Relaxed surfaces of SrScS2 (R-3m)

Miller indices refer to the conventional cell with roughly a = 3.9 Å, c = 19.6 Å. A slab's termination, or an adsorbate's site, needn't be the most stable one. Unless it was free, the lattice is the bulk crystal's, which may come from another functional.

A (10-14) slab (10 S, 5 Sc and 5 Sr atoms), relaxed in r2SCAN:
20
Lattice="3.9027 0 0 0 7.996 0 0 0 26.8205" pbc="T T F"
S 0 4.504 7.665
S 0 0.061 7.839
Sr 1.951 2.244 7.775
Sc 1.951 6.3 8.085
Sc 0 0.181 10.57
Sr 0 4.16 10.624
S 1.951 6.361 10.564
S 1.951 1.993 10.693
S 0 0.291 13.27
Sc 1.951 2.093 13.41
Sr 1.951 6.091 13.41
S 0 3.895 13.551
S 1.951 2.194 16.127
Sr 0 0.026 16.196
Sc 0 4.005 16.251
S 1.951 5.822 16.256
Sc 1.951 5.883 18.735
Sr 1.951 1.942 19.045
S 0 4.126 18.982
S 0 7.678 19.156

A (10-14) slab with S4Sc2 beyond the crystal's formula (16 S, 8 Sc and 6 Sr atoms), relaxed in r2SCAN:
30
Lattice="7.8054 0 0 0 7.996 0 0 0 24.0286" pbc="T T F"
Sr 1.952 2.379 7.623
S 0.052 4.736 7.66
S 3.853 4.735 7.664
S 0.023 0.161 8.017
S 3.881 0.16 8.006
Sc 1.951 6.405 8.113
Sc 5.86 6.437 8.078
Sr 3.944 4.14 10.51
Sr 7.763 4.143 10.495
Sc 3.92 0.254 10.626
S 1.952 6.38 10.622
S 5.854 6.388 10.589
Sc 7.795 0.238 10.651
S 1.947 2.023 10.658
S 5.862 1.981 10.766
S 3.895 0.3 13.263
S 0.004 0.259 13.371
Sc 1.962 2.044 13.378
Sc 5.837 2.027 13.402
S 0 3.898 13.406
S 3.902 3.889 13.439
Sr 1.994 6.135 13.534
Sr 5.813 6.137 13.519
Sc 0.001 3.872 15.916
S 1.929 2.121 16.012
S 5.876 2.122 16.022
Sc 3.897 3.84 15.95
S 1.899 5.542 16.369
S 5.904 5.542 16.364
Sr 7.804 7.899 16.405

A (10-14) slab with S4Sc2 beyond the crystal's formula (16 S, 8 Sc and 6 Sr atoms), relaxed in r2SCAN:
30
Lattice="3.9027 0 0 0 15.9921 0 0 0 26.8205" pbc="T T F"
S 0 13.228 7.591
Sc 1.951 14.777 8.049
S 0 0.54 8.265
Sr 0 12.087 10.205
Sr 0 4.141 10.429
S 1.951 6.377 10.453
S 1.951 9.886 10.634
S 1.951 14.433 10.575
Sc 0 0.335 10.707
S 1.951 2.052 10.929
Sc 0 8.135 10.884
Sc 1.951 10.067 13.284
S 0 11.89 13.341
S 0 3.925 13.418
Sr 1.951 6.091 13.41
S 0 8.258 13.403
Sr 1.951 14.087 13.41
S 0 0.292 13.48
Sc 1.951 2.116 13.536
Sc 0 4.047 15.937
S 1.951 10.131 15.891
Sc 0 11.848 16.113
S 1.951 2.296 16.187
S 1.951 13.742 16.246
S 1.951 5.805 16.368
Sr 0 8.042 16.391
Sr 0 0.095 16.615
S 0 11.642 18.556
Sc 1.951 13.398 18.771
S 0 14.947 19.23
